Relaxed point defects in CuIn2AsS2 (I-4m2)

Each is one defect in a periodic cell, named by the atoms that it adds and removes. Nearby atoms may have rearranged, and its site needn't be the most stable one. Unless it was free, the lattice is the bulk crystal's, which may come from another functional.

Zn in place of one In atom (As9Cu9In17S18Zn, charge -1), loosely relaxed in r2SCAN:
54
Lattice="-6.1494 -6.1494 -8.4081 -6.1494 6.1494 -8.4081 6.1494 -6.1494 -8.4081" pbc="T T T"
As -6.151 -4.28 -20.938
In -6.15 -2.13 -19.501
In -2.105 -6.154 -19.41
In -2.049 -2.061 -19.437
S -4.179 -6.147 -18.004
S -8.194 -2.054 -17.982
S -4.106 -2.056 -17.981
Cu -4.109 -8.175 -16.846
Cu -4.121 -4.117 -16.847
Cu -0.002 0.002 -16.809
S -2.053 -8.213 -15.669
S -6.152 -4.097 -15.68
S -2.054 -4.085 -15.671
S -10.232 -0.002 -15.691
S -6.15 -0.003 -15.692
S -2.069 -0.002 -15.69
In -2 -10.267 -14.178
In -2.038 -6.149 -14.22
In -6.15 -2.048 -14.212
In -2.001 -2.036 -14.176
As -4.099 -6.151 -12.623
As -0.002 -6.148 -12.604
As -8.204 -2.049 -12.619
As -4.097 -2.048 -12.62
As -8.203 2.041 -12.62
As -4.095 2.042 -12.622
As -0.002 -1.865 -12.528
In -0.002 -4.02 -11.089
In -4.098 -4.096 -11.028
In 4.096 -4.098 -11.027
In -4.046 -0.003 -11.006
In -4.098 4.089 -11.031
Zn -0.003 0.002 -10.9
S -6.15 -4.096 -9.551
S -2.045 -4.087 -9.57
S 2.042 -4.088 -9.569
S -6.149 0.003 -9.568
S -1.975 0.003 -9.595
S -6.148 4.104 -9.552
Cu -2.041 -6.148 -8.451
Cu 2.039 -6.15 -8.45
Cu -6.153 -2.041 -8.414
Cu -2.063 -2.026 -8.432
Cu -6.153 2.046 -8.414
Cu -2.054 2.036 -8.442
S -4.101 -2.064 -7.259
S -0.004 -2.058 -7.271
S -4.1 2.065 -7.262
In -4.151 -4.119 -5.768
In 0.001 -4.108 -5.805
In -4.114 0.002 -5.81
In -0.002 -0.004 -5.813
In -4.152 4.115 -5.767
As -2.053 -0.004 -4.213

One interstitial H atom (As9Cu9HIn18S18, charge +1), loosely relaxed in r2SCAN:
55
Lattice="-6.1494 -6.1494 -8.4081 -6.1494 6.1494 -8.4081 6.1494 -6.1494 -8.4081" pbc="T T T"
As -6.15 -4.102 -21.042
In -6.133 -2.065 -19.452
In -2.039 -10.249 -19.398
In -6.126 -6.138 -19.449
In -2.046 -6.14 -19.44
In -2.05 -2.057 -19.439
S -4.089 -6.141 -17.967
S -8.187 -2.035 -17.951
S -4.096 -2.041 -17.969
Cu -3.97 -4.092 -16.889
Cu -0.045 -4.094 -16.859
Cu -4.081 -8.191 -16.838
Cu -0.007 -8.179 -16.821
H -6.978 -4.102 -16.218
S -2.049 -8.193 -15.685
S -2.023 -4.098 -15.657
S -10.251 0.002 -15.693
S -6.131 0.011 -15.692
S -2.05 -0.004 -15.686
S -5.817 -4.099 -15.459
In -2.036 -6.161 -14.21
In -10.269 -2.024 -14.216
In -2.03 -2.037 -14.211
In -6.138 -1.889 -14.08
As -4.06 -6.14 -12.571
As -0.003 -6.148 -12.601
As -8.233 -2.061 -12.601
As -4.056 -2.06 -12.574
As 0.003 -2.051 -12.6
As -4.088 2.048 -12.617
As -8.2 2.052 -12.628
In -4.104 -4.101 -10.97
In 0.009 -4.101 -11.014
In -4.108 0.006 -11.02
In -4.114 4.089 -11.02
S -6.154 0.007 -9.555
S -6.159 4.111 -9.554
S -6.154 -4.088 -9.521
S -2.035 -4.094 -9.531
S 2.053 -4.092 -9.542
S -2.033 -0.011 -9.542
Cu -2.564 2.049 -8.825
Cu 6.143 -6.151 -8.415
Cu -2.047 -6.132 -8.384
Cu 2.065 -6.147 -8.43
Cu -2.047 -2.064 -8.374
S 0.021 -2.058 -7.284
S -4.103 -2.049 -7.284
S -4.193 2.052 -7.248
In -4.098 -4.099 -5.816
In 0.007 -4.099 -5.8
In 4.1 -4.099 -5.821
In -4.125 -0.023 -5.809
In 0.008 -0.16 -5.671
As -2.089 0.014 -4.193

One interstitial H atom (As9Cu9HIn18S18, charge -1), loosely relaxed in r2SCAN:
55
Lattice="-6.1494 -6.1494 -8.4081 -6.1494 6.1494 -8.4081 6.1494 -6.1494 -8.4081" pbc="T T T"
As -6.164 -4.099 -21.273
In -2.053 -6.142 -19.444
In -2.058 -2.062 -19.447
In -6.165 -5.799 -19.254
In -6.171 -2.398 -19.26
H -6.168 -4.105 -18.413
S -4.016 -6.133 -17.913
S -8.313 -2.059 -17.915
S -4.024 -2.06 -17.917
Cu -0.014 -8.168 -16.832
Cu -0.02 -4.092 -16.783
Cu -0.017 -0.017 -16.832
Cu -4.031 -4.097 -16.749
S -2.078 -8.151 -15.718
S -10.255 -0.045 -15.713
S -6.166 -0.007 -15.689
S -2.079 -0.047 -15.716
S -6.17 -4.102 -15.647
S -2.012 -4.098 -15.566
In -6.165 -2.052 -14.209
In -2.001 -6.182 -14.131
In -1.997 -2.017 -14.13
As -8.238 2.047 -12.657
As -4.084 2.045 -12.656
As -4.12 -6.152 -12.61
As -8.214 -2.052 -12.613
As -4.116 -2.052 -12.612
As -0.018 -6.332 -12.445
As -0.015 -1.859 -12.443
In -0.017 -4.097 -11.1
In -4.115 -4.102 -11.013
In 4.082 -4.102 -11.015
In -4.128 0.007 -11.035
In -4.128 4.083 -11.037
S -2.06 -4.098 -9.562
S 2.026 -4.097 -9.563
S -6.165 0.037 -9.563
S -6.168 4.08 -9.568
S -6.166 -4.091 -9.539
S -2.163 0.018 -9.506
Cu -2.05 -6.146 -8.451
Cu 2.016 -6.148 -8.454
Cu 2.017 -2.052 -8.455
Cu -2.053 -2.049 -8.459
Cu -2.146 2.052 -8.319
S -4.102 -2 -7.309
S -0.018 -2.047 -7.285
S -4.173 2.052 -7.159
In -4.095 -4.096 -5.936
In 4.07 -4.1 -5.938
In -0.01 -4.102 -5.808
In -0.018 -0.006 -5.801
In -4.185 -0.03 -5.725
In -4.183 4.133 -5.724
As -2.066 -0.002 -4.205

One interstitial Zn atom (As9Cu9In18S18Zn), loosely relaxed in r2SCAN:
55
Lattice="-6.1494 -6.1494 -8.4081 -6.1494 6.1494 -8.4081 6.1494 -6.1494 -8.4081" pbc="T T T"
As -6.155 -4.132 -21.037
In -6.256 -2.049 -19.527
In -2.02 -10.225 -19.436
In -2.02 -6.168 -19.432
S -4.101 -2.04 -18.197
S -4.099 -6.209 -18.009
S -8.213 -2.046 -17.962
Cu -4.1 -8.178 -16.766
Cu -0.028 -8.195 -16.791
Cu -4.095 -4.301 -16.798
Cu -8.232 -0.021 -16.833
Zn -4.099 -2.015 -15.889
S -2.074 -8.197 -15.651
S -6.201 -4.176 -15.684
S -1.996 -4.178 -15.679
S -10.257 -0.006 -15.677
S -6.204 0.079 -15.691
S -2.005 0.073 -15.689
In -6.128 -6.165 -14.186
In -2.076 -6.169 -14.185
In -6.047 -2.055 -14.14
In -2.155 -2.062 -14.135
As -4.103 -6.096 -12.558
As -0.005 -6.114 -12.627
As -8.179 -2.044 -12.646
As -0.019 -2.05 -12.647
As -8.197 2.017 -12.632
As -4.101 1.993 -12.566
As -4.103 -2.069 -12.371
In -8.094 4.099 -11.121
In -4.099 4.095 -11.063
In -0.032 -4.076 -11.023
In -0.027 -0.025 -11.028
In -4.104 -4.105 -10.855
In -4.099 -0.012 -10.881
S 2.049 -3.993 -9.605
S -6.137 4.101 -9.557
S -6.199 -4.102 -9.48
S -2.007 -4.1 -9.481
S -6.188 0.011 -9.491
S -2.01 0.008 -9.494
Cu 2.047 -5.9 -8.406
Cu -2.025 -2.045 -8.38
Cu -6.126 2.071 -8.424
Cu -2.068 2.068 -8.428
Cu -6.136 6.126 -8.428
S -4.102 -2.047 -7.276
S -4.097 2.053 -7.271
S 0.022 -2.046 -7.242
In -4.104 -4.101 -5.815
In 0.022 -4.083 -5.782
In 4.076 -4.086 -5.783
In -4.102 0 -5.812
In -4.098 4.096 -5.803
As -2.048 0.034 -4.22

One interstitial Zn atom (As9Cu9In18S18Zn, charge +1, atomic moments summing to 0.7 μB), loosely relaxed in r2SCAN:
55
Lattice="-6.1494 -6.1494 -8.4081 -6.1494 6.1494 -8.4081 6.1494 -6.1494 -8.4081" pbc="T T T"
As -6.158 -4.146 -21.06
In -6.27 -2.055 -19.559
In -2.03 -10.263 -19.403
In -2.028 -6.127 -19.401
S -4.101 -2.042 -18.214
S -4.098 -6.19 -17.963
S -8.211 -2.046 -17.981
Cu -0.018 -8.197 -16.781
Cu -4.093 -4.246 -16.799
Cu -8.212 -4.075 -16.842
Cu -4.099 -8.181 -16.747
Zn -4.097 -2.016 -15.862
S -2.063 -8.199 -15.654
S -6.175 -4.08 -15.679
S -2.02 -4.087 -15.675
S -10.254 -0.015 -15.689
S -6.177 -0.015 -15.683
S -2.031 -0.024 -15.682
In -6.124 -6.142 -14.206
In -2.077 -6.147 -14.201
In -6.195 -2.051 -14.071
In -2.004 -2.06 -14.065
As -8.195 2.01 -12.651
As -4.103 -6.105 -12.577
As -0.005 -6.109 -12.646
As -8.247 -2.044 -12.56
As 0.05 -2.05 -12.559
As -4.105 1.996 -12.583
As -4.101 -2.06 -12.49
In -8.083 4.101 -11.153
In -4.103 4.091 -11.063
In -0.024 -4.118 -10.992
In -0.021 0.015 -10.989
In -4.102 -4.099 -10.904
In -4.1 -0.013 -10.917
S 2.048 -4.016 -9.56
S -6.144 4.1 -9.574
S -6.18 -4.099 -9.484
S -2.024 -4.095 -9.483
S -6.173 0.004 -9.49
S -2.027 0.007 -9.489
Cu -2.07 -6.169 -8.436
Cu 2.046 -5.957 -8.41
Cu -2.037 -2.044 -8.371
Cu -6.135 2.07 -8.435
Cu -6.141 6.125 -8.436
S -4.102 -2.049 -7.272
S -4.1 2.064 -7.28
S 0.011 -2.046 -7.248
In -4.1 -4.106 -5.828
In 0.024 -4.102 -5.801
In 4.067 -4.109 -5.801
In -4.1 0.007 -5.827
In -4.099 4.099 -5.819
As -2.044 0.046 -4.241

One interstitial Zn atom (As25Cu25In50S50Zn, charge +2), relaxed in r2SCAN:
151
Lattice="-10.2489 -10.2489 -8.4081 -10.2489 10.2489 -8.4081 10.2489 -10.2489 -8.4081" pbc="T T T"
In -8.138 -12.286 -22.633
In -12.283 -8.163 -22.622
In -8.182 -8.19 -22.618
As -6.117 -12.298 -21.021
As -10.237 -8.194 -21.029
As -6.14 -8.2 -21.018
In -6.13 -14.349 -19.434
In -6.136 -10.254 -19.432
In -10.224 -10.221 -19.413
In -10.255 -6.146 -19.438
In -6.143 -6.146 -19.439
S -4.087 -14.349 -17.961
S -8.182 -10.259 -17.954
S -4.089 -10.263 -17.962
S -12.297 -6.164 -17.965
S -8.191 -6.167 -17.961
S -4.088 -6.167 -17.96
S -16.392 -2.035 -17.959
S -12.298 -2.035 -17.965
S -8.191 -2.033 -17.96
S -4.088 -2.034 -17.96
Cu -8.52 -4.101 -17.097
Cu -4.062 -4.101 -16.983
Cu -12.323 -4.099 -16.853
Cu -4.092 -16.386 -16.822
Cu -8.187 -12.309 -16.818
Cu -4.091 -12.31 -16.822
Cu -8.207 -8.228 -16.809
Cu -4.095 -8.23 -16.846
Cu -16.378 -4.099 -16.837
S -2.044 -16.385 -15.689
S -6.139 -12.314 -15.689
S -2.044 -12.313 -15.689
S -10.252 -8.214 -15.69
S -6.143 -8.246 -15.711
S -2.044 -8.248 -15.714
S -14.341 -4.1 -15.69
S -10.296 -4.1 -15.672
S -18.433 0.012 -15.687
S -14.342 0.009 -15.687
S -10.253 0.015 -15.69
S -6.144 0.044 -15.711
S -2.045 0.047 -15.713
S -6.074 -4.101 -15.571
S -2.036 -4.101 -15.582
Zn -4.065 -4.1 -14.365
In -6.143 -14.349 -14.201
In -2.047 -14.349 -14.205
In 2.053 -14.349 -14.213
In -6.159 -10.287 -14.213
In -2.033 -10.287 -14.215
In 2.067 -10.259 -14.21
In -6.268 -6.304 -14.175
In -1.904 -6.315 -14.174
In -14.335 -6.154 -14.224
In -10.289 -6.168 -14.224
In 2.112 -6.163 -14.225
In -14.335 -2.047 -14.224
In -10.288 -2.031 -14.224
In -6.269 -1.898 -14.175
In -1.904 -1.887 -14.174
In -14.343 2.052 -14.208
In -10.253 2.063 -14.21
In -6.159 2.085 -14.213
As -4.088 -6.127 -12.688
As -4.088 -2.073 -12.688
As -4.094 -14.348 -12.612
As 0.006 -14.349 -12.62
As 4.102 -14.349 -12.618
As -8.202 -10.258 -12.617
As 0.011 -10.255 -12.621
As -4.095 -10.244 -12.636
As 4.109 -10.249 -12.61
As -12.306 -6.153 -12.608
As -8.266 -6.159 -12.581
As 0.091 -6.161 -12.579
As 4.132 -6.151 -12.613
As -12.305 -2.047 -12.609
As -8.267 -2.041 -12.581
As 0.091 -2.039 -12.579
As -12.296 2.047 -12.614
As -4.096 2.044 -12.636
As -8.202 2.058 -12.617
In -8.188 -12.306 -11.021
In -4.097 -12.294 -11.025
In -0.007 -12.304 -11.029
In 4.106 -12.303 -11.03
In -12.287 -8.201 -11.02
In -8.208 -8.226 -11.008
In -4.09 -8.236 -11.003
In 0.025 -8.228 -11.005
In 4.113 -8.196 -11.024
In -12.288 -4.1 -11.023
In -8.195 -4.1 -11.001
In -4.092 -4.1 -10.975
In 0.015 -4.1 -11.003
In -12.287 0 -11.02
In -8.207 0.027 -11.008
In -4.09 0.036 -11.004
In -12.288 4.1 -11.036
In -8.187 4.106 -11.022
In -4.097 4.095 -11.025
S -6.139 -8.176 -9.56
S -2.044 -8.175 -9.559
S 6.16 -8.186 -9.554
S 2.066 -4.1 -9.552
S -6.139 -0.023 -9.56
S -2.044 -0.024 -9.559
S -6.142 4.085 -9.552
S -10.244 -8.192 -9.54
S 2.067 -8.189 -9.546
S -10.241 -4.099 -9.546
S -6.143 -4.099 -9.545
S -2.039 -4.099 -9.548
S -10.244 -0.007 -9.541
S -10.25 4.088 -9.545
S -10.25 8.21 -9.544
Cu -10.077 6.149 -8.564
Cu -10.225 -10.235 -8.409
Cu -6.139 -10.228 -8.417
Cu -2.05 -10.227 -8.419
Cu 2.041 -10.219 -8.401
Cu 6.153 -10.219 -8.438
Cu -10.242 -6.14 -8.405
Cu -6.141 -6.141 -8.399
Cu -2.045 -6.138 -8.399
Cu 2.062 -6.139 -8.411
Cu -10.242 -2.058 -8.405
Cu -6.14 -2.056 -8.399
Cu -2.045 -2.059 -8.399
Cu -10.222 2.037 -8.41
Cu -6.137 2.031 -8.417
Cu -2.048 2.03 -8.419
S -8.192 -6.147 -7.275
S -4.092 -6.147 -7.27
S 0.01 -6.144 -7.279
S 4.11 -6.136 -7.281
S -8.192 -2.053 -7.275
S -4.092 -2.055 -7.269
S 0.009 -2.056 -7.279
S -8.183 2.037 -7.279
S -4.092 2.039 -7.279
S -8.165 6.149 -7.266
In -4.096 -4.101 -5.798
In 0.005 -4.1 -5.802
In -4.095 -0.005 -5.8
In -0.004 -0.014 -5.802
As -2.045 -4.1 -4.21
As 2.05 -4.1 -4.208
As -2.047 0.002 -4.206
In -2.04 -2.051 -2.627

One interstitial Li atom (As9Cu9In18LiS18, charge +1), relaxed in r2SCAN:
55
Lattice="-6.1494 -6.1494 -8.4081 -6.1494 6.1494 -8.4081 6.1494 -6.1494 -8.4081" pbc="T T T"
As -6.123 -4.134 -21.011
In -10.216 -2.054 -19.484
In -6.186 -2.052 -19.488
In -2.049 -10.241 -19.419
In -2.049 -6.177 -19.418
In -6.125 -6.131 -19.349
S -4.04 -2.043 -18.094
S -8.199 -2.046 -17.976
S -4.057 -6.127 -17.909
Cu -4.08 -8.195 -16.801
Cu -0.02 -8.199 -16.802
Cu -8.207 -4.078 -16.823
Cu -0.07 -4.064 -16.822
Cu -4.068 -4.049 -16.842
Li -2.057 -2.058 -16.84
Cu -8.199 -0.017 -16.825
Cu -4.055 -0.035 -16.829
Cu -0.045 -0.039 -16.828
S -6.124 -4.059 -15.724
S -10.28 -0.044 -15.724
S -6.12 -0.042 -15.724
S -2.049 -8.198 -15.635
S -2.055 -4.042 -15.545
S -2.05 -0.058 -15.548
In -6.125 -6.119 -14.276
In -6.144 -2.05 -14.215
In -2.05 -10.224 -14.144
In -2.049 -6.176 -14.139
In -2.046 -2.049 -13.911
As -8.2 1.937 -12.723
As -4.128 -6.118 -12.6
As 0.028 -6.116 -12.601
As -8.199 -2.058 -12.629
As -4.126 2.015 -12.602
As -4.177 -2.05 -12.499
As 0.081 -2.049 -12.498
In -4.12 -4.12 -10.941
In 0.021 -4.119 -10.942
In -4.12 0.016 -10.941
S -6.213 4.101 -9.683
S -6.189 -4.114 -9.501
S -2.05 -4.102 -9.507
S 2.091 -4.109 -9.503
S -6.19 0.019 -9.502
S -2.048 0.011 -9.509
Cu -2.05 -2.046 -8.398
S -4.112 -2.053 -7.285
S 0.012 -2.051 -7.284
S -4.134 2.088 -7.314
In -4.127 -4.135 -5.868
In 0.026 -4.132 -5.867
In -4.127 0.028 -5.868
In -4.104 4.096 -5.806
As -2.052 0.098 -4.315
In -2.048 -2.057 -2.941

One interstitial Al atom (AlAs9Cu9In18S18, charge +3), relaxed in r2SCAN:
55
Lattice="-6.1494 -6.1494 -8.4081 -6.1494 6.1494 -8.4081 6.1494 -6.1494 -8.4081" pbc="T T T"
As -6.17 -4.103 -21.053
In -6.146 -6.106 -19.424
In -2.094 -6.101 -19.419
In -6.15 -2.097 -19.432
In -2.098 -2.091 -19.422
S -8.228 -2.016 -17.987
S -4.121 -6.143 -17.935
S -4.126 -2.049 -17.939
Cu -4.095 -4.095 -16.953
Cu -0.008 -12.288 -16.804
Cu -0.002 -8.205 -16.803
S -2.076 -8.228 -15.761
S -6.169 0.025 -15.752
S -2.081 0.024 -15.761
S -10.272 0.003 -15.696
S -6.006 -4.1 -15.424
S -2.233 -4.098 -15.437
In -2.025 -10.253 -14.274
Al -4.117 -4.102 -14.2
In -10.258 -2.01 -14.221
In -1.916 -6.383 -14.149
In -6.304 -1.82 -14.132
In -1.913 -1.819 -14.144
As -4.111 -6.111 -12.66
As -4.106 -2.094 -12.656
As -4.119 2.043 -12.731
As 0.048 -6.167 -12.559
As 0.052 -2.032 -12.556
As -8.225 2.053 -12.637
As -8.275 -2.028 -12.549
In -0.026 -4.101 -11.008
In 4.089 -4.097 -11.001
In -4.121 0.089 -11.019
In -4.122 4 -11.024
In -4.114 -4.105 -10.878
S 2.029 -4.097 -9.559
S -6.163 -0.018 -9.569
S -2.075 -0.023 -9.573
S -6.164 4.133 -9.575
S -6.179 -4.093 -9.52
S -2.049 -4.095 -9.518
Cu -5.715 2.059 -8.816
Cu -2.516 2.055 -8.823
Cu 2.018 -6.128 -8.459
Cu 2.024 -2.071 -8.458
Cu -2.092 -6.139 -8.395
Cu -2.088 -2.057 -8.392
S -4.119 -2.05 -7.287
S -0.015 -2.078 -7.344
S -4.113 2.055 -7.218
In -0.069 -4.102 -5.859
In -4.121 -4.1 -5.819
In -4.112 -0.034 -5.817
In -0.162 -0.233 -5.727
As -2.132 -0.014 -4.143

One interstitial Al atom (AlAs9Cu9In18S18, charge +1), loosely relaxed in r2SCAN:
55
Lattice="-6.1494 -6.1494 -8.4081 -6.1494 6.1494 -8.4081 6.1494 -6.1494 -8.4081" pbc="T T T"
As -6.139 -4.069 -21.016
In -2.049 -6.168 -19.429
In -10.19 -2.049 -19.373
In -6.209 -2.043 -19.392
In -6.126 -6.058 -19.348
S -3.893 -2.045 -18.114
S -4.043 -6.121 -17.909
S -8.192 -2.049 -17.937
Cu -4.098 -8.198 -16.802
Cu -0.004 -8.201 -16.807
Cu -8.199 -4.092 -16.828
Cu -4.076 -4.07 -16.84
Cu -0.046 -4.083 -16.823
Al -2.054 -2.038 -16.818
Cu -4.071 -0.017 -16.826
Cu -0.033 -0.02 -16.828
S -2.049 -8.201 -15.691
S -6.108 -4.045 -15.73
S -10.292 -0.062 -15.733
S -6.109 -0.058 -15.729
S -2.046 -3.885 -15.53
S -2.052 -0.201 -15.516
In -6.086 -6.119 -14.297
In -2.056 -6.229 -14.158
In -6.124 -2.052 -14.208
In -2.055 -10.157 -14.145
In -2.045 -2.053 -13.692
As -8.203 1.896 -12.794
As -4.112 -6.186 -12.606
As 0.008 -6.175 -12.615
As -8.198 -2.057 -12.641
As -4.116 2.082 -12.604
As -4.226 -2.052 -12.409
As 0.135 -2.049 -12.407
In 4.098 -4.1 -11.025
In -4.123 -4.195 -10.944
In 0.024 -4.193 -10.941
In -4.118 0.089 -10.943
S -6.369 4.102 -9.709
S -6.206 -4.123 -9.505
S -2.05 -4.112 -9.511
S 2.105 -4.12 -9.502
S -6.202 0.024 -9.504
S -2.048 0.014 -9.508
Cu -2.05 -6.159 -8.424
Cu -2.05 -2.051 -8.419
S -4.104 -2.055 -7.308
S 0.003 -2.052 -7.304
S -4.143 2.103 -7.33
In -4.166 -4.138 -5.893
In 0.061 -4.134 -5.889
In -4.166 0.029 -5.897
In -4.121 4.092 -5.803
As -2.053 0.138 -4.388
In -2.055 -2.058 -3.114

One interstitial Al atom (AlAs9Cu9In18S18, charge +2, atomic moments summing to 0.6 μB), loosely relaxed in r2SCAN:
55
Lattice="-6.1494 -6.1494 -8.4081 -6.1494 6.1494 -8.4081 6.1494 -6.1494 -8.4081" pbc="T T T"
As -6.109 -4.127 -21.011
In -10.166 -2.052 -19.475
In -6.238 -2.048 -19.479
In -2.05 -10.239 -19.43
In -2.048 -6.175 -19.428
In -6.12 -6.099 -19.31
S -3.901 -2.045 -18.132
S -8.2 -2.047 -17.966
S -4.032 -6.12 -17.894
Cu -4.082 -8.197 -16.795
Cu -0.019 -8.2 -16.796
Cu -8.199 -4.076 -16.836
Cu -4.061 -4.059 -16.838
Cu -0.047 -4.066 -16.829
Al -2.052 -2.043 -16.826
Cu -8.2 -0.02 -16.839
Cu -4.06 -0.031 -16.833
Cu -0.042 -0.034 -16.834
S -2.051 -8.202 -15.654
S -6.105 -4.036 -15.747
S -10.295 -0.066 -15.747
S -6.107 -0.064 -15.746
S -2.047 -3.894 -15.505
S -2.052 -0.198 -15.499
In -6.11 -6.111 -14.323
In -6.137 -2.051 -14.217
In -2.053 -10.148 -14.091
In -2.054 -6.247 -14.099
In -2.046 -2.051 -13.669
As -8.203 1.882 -12.798
As -4.145 -6.126 -12.605
As 0.038 -6.123 -12.607
As -8.198 -2.056 -12.642
As -4.146 2.02 -12.603
As -4.239 -2.052 -12.415
As 0.146 -2.051 -12.414
In -4.127 -4.157 -10.904
In 0.026 -4.155 -10.904
In -4.124 0.048 -10.902
S -6.354 4.101 -9.726
S -6.216 -4.122 -9.489
S -2.051 -4.108 -9.489
S 2.115 -4.12 -9.49
S -6.214 0.026 -9.488
S -2.047 0.015 -9.488
Cu -2.05 -2.049 -8.403
S -4.114 -2.054 -7.31
S 0.014 -2.05 -7.309
S -4.145 2.11 -7.339
In -4.145 -4.142 -5.916
In 0.038 -4.139 -5.915
In -4.146 0.035 -5.917
In -4.108 4.096 -5.81
As -2.054 0.154 -4.391
In -2.053 -2.057 -3.153

One interstitial Mg atom (As9Cu9In18MgS18, charge +2), relaxed in r2SCAN:
55
Lattice="-6.1494 -6.1494 -8.4081 -6.1494 6.1494 -8.4081 6.1494 -6.1494 -8.4081" pbc="T T T"
As -6.099 -4.165 -21.006
In -6.232 -2.051 -19.548
In -10.173 -2.049 -19.545
In -2.05 -10.232 -19.421
In -2.048 -6.186 -19.421
In -6.119 -6.13 -19.302
S -4.019 -2.042 -18.17
S -8.201 -2.046 -17.998
S -4.034 -6.13 -17.891
Cu -4.075 -4.049 -16.859
Cu -4.069 -8.195 -16.782
Cu -0.029 -8.201 -16.784
Cu -8.205 -4.064 -16.839
Cu -0.063 -4.072 -16.823
Mg -2.053 -2.046 -16.837
Cu -8.201 -0.03 -16.84
Cu -4.061 -0.03 -16.834
Cu -0.042 -0.034 -16.835
S -6.119 -4.039 -15.747
S -10.285 -0.066 -15.746
S -6.117 -0.062 -15.746
S -2.049 -8.198 -15.617
S -2.049 -4.019 -15.479
S -2.05 -0.078 -15.474
In -6.12 -6.105 -14.314
In -6.146 -2.051 -14.22
In -2.051 -10.18 -14.084
In -2.052 -6.215 -14.085
In -2.045 -2.052 -13.742
As -8.2 1.883 -12.777
As -4.152 -6.085 -12.598
As 0.049 -6.085 -12.597
As -8.197 -2.058 -12.639
As -4.152 1.988 -12.598
As -4.225 -2.05 -12.446
As 0.13 -2.052 -12.443
In -4.128 -4.121 -10.893
In 0.029 -4.123 -10.892
In -4.125 0.021 -10.895
S -6.235 4.098 -9.762
S -6.213 -4.113 -9.484
S -2.05 -4.103 -9.483
S 2.115 -4.107 -9.483
S -6.21 0.013 -9.486
S -2.048 0.011 -9.483
Cu -2.049 -2.047 -8.384
S -4.118 -2.054 -7.293
S 0.019 -2.049 -7.292
S -4.138 2.105 -7.339
In -4.132 -4.149 -5.905
In 0.03 -4.144 -5.906
In -4.134 0.038 -5.906
In -4.101 4.093 -5.812
As -2.052 0.15 -4.367
In -2.049 -2.06 -3.121

One interstitial Mg atom (As9Cu9In18MgS18), loosely relaxed in r2SCAN:
55
Lattice="-6.1494 -6.1494 -8.4081 -6.1494 6.1494 -8.4081 6.1494 -6.1494 -8.4081" pbc="T T T"
As -6.136 -4.082 -21.025
In -2.051 -6.171 -19.485
In -2.051 -2.061 -19.484
S -4.094 -6.144 -18.029
S -4.09 -2.056 -18.025
S -8.202 -2.041 -18.027
Cu -0.044 -8.161 -16.858
Cu -8.199 -4.096 -16.919
Cu -4.052 -8.148 -16.846
Cu -4.068 -4.103 -16.841
Cu -4.059 -0.061 -16.844
Cu -0.049 -0.072 -16.832
S -6.147 -4.101 -15.767
S -2.049 -4.103 -15.671
S -10.292 0.005 -15.737
S -6.113 0.006 -15.74
S -2.047 -8.181 -15.626
S -2.056 -0.009 -15.628
In -6.045 -6.127 -14.276
In -6.052 -2.071 -14.283
In -2.052 -10.245 -14.185
In -2.052 -6.207 -14.216
In -2.062 -1.99 -14.231
As -8.203 -1.972 -12.798
As -8.204 2.035 -12.683
As -4.117 2.054 -12.618
As -4.091 -5.894 -12.514
As -0.013 -5.881 -12.511
As -4.094 -2.299 -12.521
As -0.02 -2.278 -12.529
Mg -2.055 -4.091 -12.032
In -4.095 -8.111 -11.118
In -0.008 -8.098 -11.115
In -4.093 -0.084 -11.123
In -0.01 -0.068 -11.122
In -4.519 -4.079 -10.284
In 0.418 -4.037 -10.3
S -2.046 -4.089 -9.606
S -6.158 -0.002 -9.621
S -2.052 0.002 -9.62
S -6.161 4.088 -9.617
S -6.75 -4.116 -9.368
S 2.64 -4.106 -9.371
Cu -2.053 -6.174 -8.475
Cu -2.046 -2.014 -8.467
Cu -6.172 2.043 -8.44
S -4.101 2.046 -7.359
S -4.141 -2.056 -7.326
S 0.043 -2.056 -7.323
In -4.21 0.02 -5.869
In -4.205 4.075 -5.874
In -4.124 -4.102 -5.844
In 0.018 -4.103 -5.844
As -2.053 -0.108 -4.393
In -2.054 2.033 -2.984

One interstitial Mg atom (As9Cu9In18MgS18, charge +1, atomic moments summing to 0.7 μB), loosely relaxed in r2SCAN:
55
Lattice="-6.1494 -6.1494 -8.4081 -6.1494 6.1494 -8.4081 6.1494 -6.1494 -8.4081" pbc="T T T"
As -6.128 -4.083 -21.03
In -2.052 -6.152 -19.473
In -2.049 -2.071 -19.471
In -10.239 -2.008 -19.48
In -6.161 -1.996 -19.478
S -4.097 -6.144 -18.007
S -4.094 -2.054 -18.004
S -8.201 -2.046 -17.996
Cu -4.087 -4.102 -16.86
Cu -4.083 -8.133 -16.814
Cu -0.016 -8.135 -16.82
Cu -4.084 -0.073 -16.811
Cu -0.02 -0.078 -16.808
S -2.05 -8.207 -15.662
S -6.148 -4.101 -15.746
S -2.052 -4.104 -15.694
S -10.259 -0.002 -15.717
S -6.142 -0.005 -15.716
S -2.052 0.013 -15.663
In -2.048 -6.216 -14.282
In -6.108 -6.125 -14.259
In -6.114 -2.079 -14.26
In -2.062 -1.987 -14.295
As -8.206 -2.023 -12.698
As -8.2 2.04 -12.667
As -4.085 -5.989 -12.553
As -4.087 -2.203 -12.555
As -0.025 -2.185 -12.565
As -4.124 2.054 -12.622
As -0.015 -5.977 -12.55
Mg -2.054 -4.098 -12.15
In 4.098 -4.114 -11.19
In -4.089 -0.035 -11.074
In -0.014 -0.024 -11.075
In -4.485 -4.089 -10.606
In 0.382 -4.059 -10.621
S -2.046 -4.094 -9.659
S -6.156 0.004 -9.598
S -2.051 0.005 -9.59
S -6.156 4.093 -9.595
S -6.52 -4.105 -9.339
S 2.41 -4.104 -9.345
Cu -2.051 -6.155 -8.476
Cu -2.052 -2.039 -8.474
Cu -2.052 2.052 -8.475
Cu -6.167 2.045 -8.449
S -4.11 -2.049 -7.306
S 0.009 -2.049 -7.305
S -4.105 2.048 -7.338
In -4.144 0.025 -5.852
In -4.144 4.073 -5.855
In -4.106 -4.101 -5.84
In 0.004 -4.103 -5.84
In 4.098 -4.098 -5.757
As -2.052 -0.052 -4.293
